Relaxed structures: amorphous B43Si32Ba25 oxide

A learned potential made each cell by melting and quenching, and DFT then relaxed it at 0 K.

A cell of the glass, with its volume free (B18Ba10O63Si13), relaxed in r2SCAN+rVV10:
104
Lattice="11.3674 0 0 0 11.3674 0 0 0 11.3674" pbc="T T T"
O 11.211 5.175 0.077
B 4.511 11.325 0.127
O 1.316 2.394 0.284
O 4.305 6.192 0.257
B 3.109 6.715 0.632
O 2.847 8.059 0.617
O 6.577 4.079 0.835
B 7.429 5.219 0.79
Ba 9.894 2.983 1.072
O 2.147 5.836 1.082
O 10.057 9.262 1.086
O 5.101 2.341 1.283
O 10.02 0.286 1.356
Si 0.527 5.822 1.439
O 4.365 0.023 1.465
O 8.486 5.356 1.55
O 11.331 7.336 1.583
B 9.439 10.498 1.558
B 5.91 3.346 1.829
B 2.341 8.667 1.768
O 1.665 9.806 1.772
B 10.634 8.415 2.03
O 8.176 10.265 2.101
B 4.932 1.163 2.231
O 0.327 4.801 2.624
O 6.361 0.854 2.651
Ba 3.075 3.91 2.917
O 2.653 8.05 2.987
O 5.903 3.647 3.119
Si 7.412 11.166 3.214
O 4.098 1.46 3.335
O 10.41 8.697 3.347
O 9.299 2.699 3.441
O 4.471 6.079 3.57
Ba 2.841 10.747 3.9
Ba 7.36 5.536 3.969
Si 3.751 7.403 4.01
O 8.48 0.545 4.197
B 9.363 1.628 4.202
O 4.745 8.753 4.158
O 6.588 10.192 4.238
B 6.041 8.981 4.524
Si 10.96 9.054 4.827
O 0.18 10.593 4.779
Ba 10.758 4.342 5.045
O 10.401 1.567 5.177
Ba 5.878 1.966 5.162
O 0.779 8.045 5.191
O 6.759 8.026 5.186
O 1.851 3.623 5.318
O 3.003 7.225 5.447
O 1.643 1.225 5.615
O 7.92 3.559 5.612
Si 0.163 0.559 5.735
O 9.384 6.367 5.695
B 2.408 2.475 5.79
O 9.767 8.971 5.934
B 1.896 7.905 6.079
O 3.644 2.442 6.314
O 6.14 5.724 6.358
Si 6.507 7.225 6.625
O 2.311 9.29 6.583
Si 9.355 7.57 6.702
B 8.167 3.26 6.856
Ba 3.677 5.1 7.13
O 11.233 0.083 7.244
O 1.524 7.029 7.246
O 5.263 7.96 7.374
O 9.348 3.578 7.503
O 7.876 7.669 7.463
O 8.731 0.673 7.574
O 7.209 2.465 7.614
O 10.32 7.507 8.06
Si 2.302 9.678 8.144
B 7.653 1.265 8.151
Si 10.121 0.378 8.397
Si 0.533 7.484 8.439
O 2.37 11.263 8.557
O 4.706 0.507 8.757
Si 5.152 8.754 8.764
O 6.19 9.991 8.764
O 1.019 8.985 8.891
O 3.601 9.106 8.95
O 10.553 1.816 9.102
Si 9.817 3.304 9.055
O 7.042 0.765 9.247
O 11.034 4.413 9.212
B 3.499 0.23 9.302
O 5.207 5.366 9.298
B 5.905 11.262 9.415
O 9.998 10.595 9.478
O 0.707 6.496 9.709
O 2.958 3.193 9.904
Ba 5.733 2.963 9.999
O 5.649 7.893 10.037
O 8.654 3.396 10.117
B 0.062 5.348 10.112
Ba 8.377 8.756 10.11
Si 5.497 6.33 10.513
O 3.366 0.162 10.684
B 2.13 2.807 10.768
O 5.693 11.108 10.855
O 6.966 6.188 11.247
Ba 0.681 11.044 11.154

A cell of the glass, with its volume free (B16Ba10O60Si13), relaxed in r2SCAN+rVV10:
99
Lattice="11.2094 0 0 0 11.2094 0 0 0 11.2094" pbc="T T T"
O 10.096 9.27 0.377
B 2.108 7.494 0.7
Ba 5.078 10.676 0.828
O 9.594 6.987 0.899
O 3.428 7.69 0.932
O 9.229 3.058 0.977
Ba 7.412 5.781 1.062
B 9.936 8.212 1.273
O 1.151 7.273 1.659
O 0.205 3.765 1.79
B 10.331 2.996 1.998
Ba 2.854 3.331 2.115
O 5.353 6.779 2.103
B 4.004 7.339 2.239
O 10.268 8.536 2.596
B 4.794 5.596 2.652
O 7.004 0.032 2.847
O 5.377 4.411 2.781
O 3.446 6.014 2.763
O 4.024 1.058 2.851
O 10.068 2.181 3.024
Si 0.456 7.784 3.067
O 3.93 8.523 3.063
Ba 7.3 2.636 3.308
O 8.764 4.935 3.356
O 1.334 9.107 3.546
Ba 9.952 11.012 3.867
Si 2.849 9.02 4.146
B 6.728 10.915 4.115
O 7.125 6.419 4.211
O 0.234 6.734 4.202
B 8.325 5.71 4.323
Si 4.138 0.595 4.37
O 2.285 3.318 4.516
O 3.287 10.452 4.69
O 5.698 0.344 4.848
Ba 11.074 4.199 4.832
O 7.583 10.061 4.801
O 4.949 6.577 5.078
B 6.27 6.367 5.269
O 8.564 1.794 5.435
B 2.36 2.317 5.372
O 2.715 7.968 5.378
O 3.58 1.604 5.55
O 8.915 5.742 5.615
B 7.443 9.248 5.936
O 1.214 1.904 6.047
Si 3.757 6.978 6.096
O 11.151 10.735 6.121
O 8.433 8.554 6.431
O 6.095 9.177 6.394
O 6.736 6.035 6.534
Ba 10.883 8.032 6.498
O 3.034 5.692 6.728
B 8.101 5.852 6.726
Si 0.429 0.785 6.962
Si 8.751 1.79 7.001
O 0.375 5.426 7.151
O 4.437 7.769 7.345
B 5.643 8.414 7.412
O 10.316 1.673 7.51
O 7.923 3.055 7.699
O 7.973 0.515 7.762
Si 1.763 5.794 7.774
Ba 5.102 1.224 7.89
O 8.604 5.56 7.951
O 1.454 0.425 8.176
O 1.839 7.371 8.274
O 6.271 8.193 8.586
O 3.447 2.896 8.668
Si 8.088 4.259 8.815
O 2.2 4.917 9.104
O 9.727 10.345 9.243
Si 8.375 0.03 9.257
B 2.499 3.533 9.28
O 3.851 10.807 9.326
O 11.015 7.932 9.37
B 1.297 8.062 9.445
Si 2.26 10.882 9.393
O 1.62 9.426 9.615
O 9.403 3.731 9.705
O 6.882 4.634 9.773
Ba 4.51 6.439 9.833
O 8.514 8.107 9.8
O 7.123 10.364 9.836
Si 7.025 8.713 9.908
Si 9.906 8.908 10.008
O 8.451 1.308 10.25
O 1.595 3.031 10.267
B 1.081 1.775 10.521
O 1.769 7.264 10.609
O 1.851 0.66 10.685
O 10.942 1.711 10.729
Si 9.502 2.436 10.71
O 5.486 1.919 10.801
B 5.006 3.083 10.882
Ba 11.194 5.348 10.916
O 4.414 4.169 11.178
O 6.198 8.245 11.163

A cell of the glass, with its volume free (B18Ba10O63Si13), relaxed in r2SCAN+rVV10:
104
Lattice="11.3433 0 0 0 11.3433 0 0 0 11.3433" pbc="T T T"
B 11.019 7.283 0.198
O 9.418 11.166 0.237
B 9.142 1.094 0.252
O 7.39 6.271 0.304
O 8.247 1.696 1.217
O 0.307 7.305 1.385
O 3.136 10.833 1.375
O 6.478 8.495 1.636
Si 6.966 7.009 1.724
O 1.123 1.255 1.924
Ba 1.06 3.902 2.101
O 3.534 1.954 2.157
O 5.927 5.884 2.28
O 3.537 7.486 2.254
Ba 8.998 9.571 2.337
Si 2.557 0.626 2.361
B 11.203 0.799 2.428
O 10.267 1.873 2.397
O 5.779 3.299 2.369
B 8.887 1.721 2.464
O 10.484 5.662 2.711
B 0.103 6.827 2.772
O 8.224 6.966 2.826
O 11.02 10.92 2.788
O 8.055 4.438 3.026
Si 6.431 4.606 3.121
Si 4.774 2.263 3.158
O 1.349 6.307 3.279
O 5.607 0.906 3.448
Si 2.931 6.63 3.438
Si 9.053 5.689 3.451
Ba 4.879 9.491 3.471
O 8.229 1.513 3.628
O 10.864 7.886 3.588
O 3.59 5.164 3.731
O 2.726 0.083 3.845
O 7.298 10.421 4.227
Si 7.002 0.637 4.352
O 4.281 2.993 4.509
O 1.035 3.361 4.506
O 5.861 4.771 4.624
B 4.396 4.454 4.696
O 3.128 7.563 4.818
B 11.111 8.428 4.803
O 9.225 5.573 5.047
O 11.059 1.08 5.146
O 10.391 9.573 5.131
B 2.476 0.008 5.312
Si 0.865 2.204 5.536
O 1.398 10.451 5.602
O 0.611 7.859 5.738
O 6.789 1.231 5.82
Si 11.192 10.885 5.789
O 2.206 1.334 5.907
O 3.742 10.842 5.879
O 4.046 4.78 6.092
Si 2.148 7.62 6.124
B 8.597 5.865 6.264
O 7.992 7.024 6.484
B 2.826 4.943 6.677
O 5.441 9.013 6.691
O 2.211 6.142 6.837
Ba 8.933 2.099 6.926
O 0.256 2.833 7.035
Si 4.072 9.74 7.034
Ba 4.574 1.972 7.08
O 8.581 4.808 7.205
Ba 5.637 6.556 7.199
O 2.851 8.622 7.189
Ba 8.196 9.549 7.166
O 10.531 11.1 7.217
O 2.328 3.83 7.289
B 0.998 3.779 7.668
O 4.054 10.591 8.446
O 0.602 4.623 8.644
O 8.303 0.386 8.7
B 8.587 5.029 8.652
B 7.018 0.514 9.041
O 9.653 5.919 9.043
O 6.302 1.686 9.081
O 10.03 8.834 9.075
O 7.291 5.481 9.167
O 8.827 3.646 9.304
O 6.276 10.659 9.286
O 4.202 3.683 9.543
B 4.931 10.675 9.518
Si 11.006 5.389 9.702
Ba 11.184 10.923 9.663
O 7.924 8.021 9.76
O 5.396 7.052 9.906
B 9.295 8.219 9.967
Si 6.948 6.786 10.154
B 9.72 3.288 10.282
B 3.38 4.191 10.351
O 0.381 6.598 10.502
O 9.755 2.004 10.717
O 2.166 9.976 10.705
O 10.633 4.195 10.793
O 4.444 10.816 10.792
Ba 6.504 3.318 10.911
Ba 3.095 7.486 11.146
O 2.64 4.728 11.217
O 9.818 7.871 11.274
B 3.168 10.567 11.328

A cell of the glass, with its volume free (B16Ba10O58Si12), relaxed in r2SCAN+rVV10:
96
Lattice="11.0673 0 0 0 11.0673 0 0 0 11.0673" pbc="T T T"
B 8.782 1.119 0.251
B 1.078 2.966 0.412
O 2.184 5.902 0.352
O 7.556 0.528 0.53
Si 7.939 4.796 0.637
B 3.238 5.111 0.707
O 9.853 1.061 1.084
O 7.904 6.244 1.441
O 5.301 7.707 1.462
O 8.104 3.545 1.591
O 1.15 2.985 1.775
O 3.975 5.425 1.816
O 1.066 9.527 1.883
Ba 5.435 3.127 1.977
O 2.689 7.607 2.233
B 10.099 0.321 2.253
Si 4.215 6.995 2.363
O 3.731 9.923 2.515
O 2.816 1.242 2.581
Ba 6.78 9.773 2.576
B 7.386 6.455 2.736
Si 2.322 9.103 2.732
O 9.342 10.39 2.669
Si 1.363 1.868 2.924
O 0.071 0.895 3.046
O 5.385 0.818 3.189
O 6.487 5.479 3.178
Si 3.919 0.28 3.277
Ba 10.337 8.083 3.328
O 7.785 7.492 3.486
O 10.617 5.225 3.586
Ba 9.011 3.021 4.046
O 4.424 7.218 3.954
B 0.58 5.339 4.313
O 1.575 2.541 4.373
O 2.035 9.204 4.378
O 5.289 3.662 4.577
Si 6.262 4.912 4.739
O 3.504 11.044 4.858
O 1.556 5.652 5.037
B 4.618 7.01 5.285
B 2.616 10.064 5.277
O 7.705 4.704 5.38
O 7.214 1.471 5.621
B 0.968 2.382 5.613
O 5.54 6.079 5.672
O 8.643 10.65 5.84
O 10.868 2.911 5.909
O 10.276 8.533 5.88
O 3.945 7.736 6.228
B 8.106 0.78 6.296
Ba 4.877 2.052 6.392
O 1.737 1.646 6.57
Ba 7.975 6.979 6.624
O 2.274 10.085 6.608
Si 9.808 9.842 6.662
O 10.94 10.961 6.989
Si 1.402 0.215 7.314
Ba 1.505 6.942 7.295
O 8.641 1.257 7.535
B 4.561 8.07 7.527
O 5.857 8.401 7.514
O 9.068 9.371 8.076
O 10.198 5.753 8.235
Ba 10.886 3.208 8.441
O 6.921 5.823 8.615
O 3.736 7.989 8.62
O 7.227 3.132 8.675
O 4.866 4.119 8.748
O 2.208 4.639 8.678
O 1.676 0.338 8.89
Si 7.861 1.661 8.874
B 9.861 8.629 8.936
O 0.117 8.663 8.925
O 3.2 2.187 9.11
Si 6.408 4.46 9.201
O 6.799 0.528 9.292
Si 3.378 3.796 9.34
Si 9.823 6.214 9.711
O 9.099 7.7 9.722
B 2.372 1.248 9.832
Ba 6.244 7.947 10.006
O 8.977 1.743 10.086
O 9.025 5.052 10.515
Ba 2.058 8.909 10.515
O 1.343 1.942 10.642
O 0.126 6.463 10.618
O 3.191 0.33 10.685
B 6.421 0.5 10.678
B 4.514 0.416 10.884
O 5.337 1.527 10.936
O 0.585 4.154 10.937
O 6.507 4.573 10.858
O 3.551 4.018 11.014
B 0.966 5.464 10.982
O 5.449 10.428 10.959

A cell of the glass, with its volume free (B18Ba10O63Si13), relaxed in r2SCAN+rVV10:
104
Lattice="11.4981 0 0 0 11.4981 0 0 0 11.4981" pbc="T T T"
O 9.506 10.901 0.045
O 2.4 0.085 0.129
O 1.158 2.432 0.375
O 9.473 5.389 0.383
O 0.724 7.128 0.527
O 6.133 3.103 0.727
O 10.411 3.192 0.685
O 3.655 2.276 0.799
O 5.027 10.341 0.824
Si 2.29 1.42 1.045
O 5.288 6.992 1.119
Ba 2.845 8.929 1.193
B 10.176 4.517 1.267
B 9.513 10.446 1.273
B 0.127 6.532 1.544
Si 4.821 3.125 1.583
O 4.16 4.665 1.626
O 9.938 9.107 1.555
O 11.401 5.146 1.735
B 11.126 8.732 2.247
Si 4.803 5.984 2.313
O 9.014 11.088 2.421
O 8.767 1.956 2.483
O 9.266 4.288 2.498
O 0.616 9.562 2.481
O 1.93 1.154 2.559
Ba 8.364 7.082 2.575
O 11.08 7.346 2.59
B 8.528 3.251 2.968
B 8.741 0.715 3.095
O 4.941 2.603 3.107
O 6.134 5.519 3.123
O 3.745 6.792 3.235
Ba 0.559 3.161 3.441
O 3.525 9.373 3.808
O 7.586 3.418 3.946
O 6.892 8.531 4.014
O 2.916 3.969 4.318
O 8.45 0.645 4.449
Si 3.449 7.933 4.411
Si 4.274 3.187 4.458
Si 6.768 4.781 4.46
Ba 1.545 10.915 4.455
O 9.138 8.69 4.812
O 10.793 0.879 4.918
O 1.917 7.657 4.974
B 7.685 8.716 5.008
O 5.477 4.082 5.223
O 7.761 5.745 5.195
B 9.573 0.614 5.294
O 4.135 1.872 5.426
O 11.402 8.887 5.498
B 0.694 7.714 5.63
O 4.349 7.42 5.718
B 10.057 8.78 5.806
O 0.126 3.706 5.938
O 1.569 1.79 6.132
O 0.26 6.723 6.385
O 7.333 8.93 6.372
Ba 6.725 1.803 6.51
Ba 2.375 5.266 6.485
O 9.078 0.333 6.603
B 0.518 2.627 6.602
Si 3.103 1.758 6.709
B 4.553 8.024 6.93
Ba 9.635 5.401 6.96
O 3.425 0.212 7.093
O 9.612 8.782 7.134
O 3.987 9.257 7.149
B 8.246 8.972 7.365
O 3.348 2.909 7.747
O 8.244 3.455 7.744
B 9.317 0.255 7.93
O 0.032 2.396 7.881
O 5.179 7.392 7.972
Si 4.227 10.625 7.962
O 5.833 10.964 8
O 10.536 0.061 8.502
O 3.459 5.839 8.643
O 8.185 0.354 8.735
O 7.882 9.314 8.653
B 7.505 3.506 8.87
B 4.568 6.512 8.854
Si 0.044 1.244 8.997
Si 7.072 10.679 9.034
O 6.425 2.698 9.052
O 1.499 0.624 9.233
O 9.427 6.423 9.388
O 3.689 10.711 9.474
Ba 4.268 3.647 9.981
O 7.889 4.309 10.004
O 5.26 6.237 10.055
Si 2.201 10.945 10.137
O 10.901 1.915 10.327
Ba 10.647 8.612 10.301
O 1.445 9.58 10.267
Si 8.622 5.673 10.529
O 6.6 10.888 10.549
O 5.79 8.711 10.708
Si 5.983 7.186 11.14
O 7.525 6.73 11.246
Ba 8.039 1.71 11.3
B 5.736 10.007 11.308
B 11.358 2.538 11.475

A cell of the glass, with its volume free (B18Ba10O63Si13), relaxed in r2SCAN+rVV10:
104
Lattice="11.2639 0 0 0 11.2639 0 0 0 11.2639" pbc="T T T"
B 10.522 4.053 0.193
O 0.633 4.182 0.262
Si 8.321 2.795 0.459
O 7.331 4.05 0.494
O 4.518 9.237 0.641
Si 6.016 9.819 0.599
O 0.328 9.34 0.725
O 9.873 3.068 0.875
Si 7.385 5.65 0.976
O 3.841 1.911 1.218
O 7.73 1.588 1.328
O 4.727 4.085 1.266
O 7.118 8.875 1.299
B 0.7 10.517 1.345
O 10.915 0.219 1.511
O 6.038 11.223 1.452
B 3.799 3.144 1.661
O 1.943 10.821 1.701
O 5.966 6.008 1.794
B 4.839 5.296 1.882
B 6.831 0.893 2.081
O 8.561 5.655 2.09
Ba 2.29 8.202 2.328
O 2.747 3.586 2.534
O 3.682 5.789 2.535
O 9.159 7.883 2.61
Si 8.024 9.001 2.635
O 8.643 10.494 2.583
B 2.636 4.916 2.785
Si 10.116 11.111 2.861
B 8.897 6.548 3.138
O 10.833 3.596 3.288
O 1.476 5.494 3.277
O 6.587 1.179 3.396
Ba 3.795 0.419 3.522
O 11.063 10.005 3.571
O 8.199 3.227 3.721
O 4.188 9.081 3.681
O 9.835 1.135 3.774
O 10.173 6.12 3.841
Si 0.048 5.008 3.916
O 7.06 8.836 3.927
Si 9.692 2.71 4.043
O 7.793 6.59 4.225
Si 6.774 2.59 4.294
O 5.403 3.359 4.298
B 6.844 7.551 4.43
B 10.868 9.19 4.688
O 0.765 8.496 5.116
O 2.137 10.793 5.133
O 5.7 7.425 5.212
Si 4.626 8.719 5.16
O 9.702 9.094 5.298
O 0.345 4.701 5.536
O 10.134 2.81 5.619
O 7.237 2.113 5.804
Si 1.906 9.452 5.892
O 5.388 9.948 5.927
O 3.235 8.425 6.049
B 11.128 3.553 6.17
Ba 9.489 6.744 6.396
O 4.47 0.83 6.484
Ba 8.252 10.761 6.505
Ba 3.98 3.244 6.589
B 5.094 10.997 6.822
O 8.139 4.516 6.914
Si 7.511 3.072 7.149
O 0.437 3.159 7.34
O 1.357 9.612 7.441
O 0.783 0.888 7.936
O 8.6 2.003 7.878
O 6.17 3.163 8.031
B 0.135 2.047 8.114
O 5.743 10.81 8.072
O 7.496 8.753 8.191
O 10.09 10.336 8.205
Si 0.383 10.566 8.375
O 3.973 5.129 8.518
Ba 6.545 5.968 8.697
Ba 2.598 7.409 8.675
O 9.673 6.382 8.831
Si 6.14 9.358 8.829
O 4.989 8.276 8.937
B 9.163 2.141 9.107
O 10.539 2.207 9.217
O 3.275 2.965 9.327
B 3.348 4.312 9.39
O 0.523 5.355 9.426
B 10.394 5.585 9.572
O 0.88 10.467 9.923
Ba 5.417 1.558 10.018
O 0.456 8.077 9.955
O 8.34 2.195 10.197
Ba 9.246 8.586 10.313
O 6.544 10.046 10.335
O 3.682 10.976 10.449
B 1.256 4.859 10.471
O 2.605 4.959 10.475
O 9.81 4.844 10.613
B 1.013 9.13 10.639
O 2.473 8.893 10.924
Ba 1.756 1.466 11.01
O 7.486 6.578 10.965
B 3.524 9.795 11.025
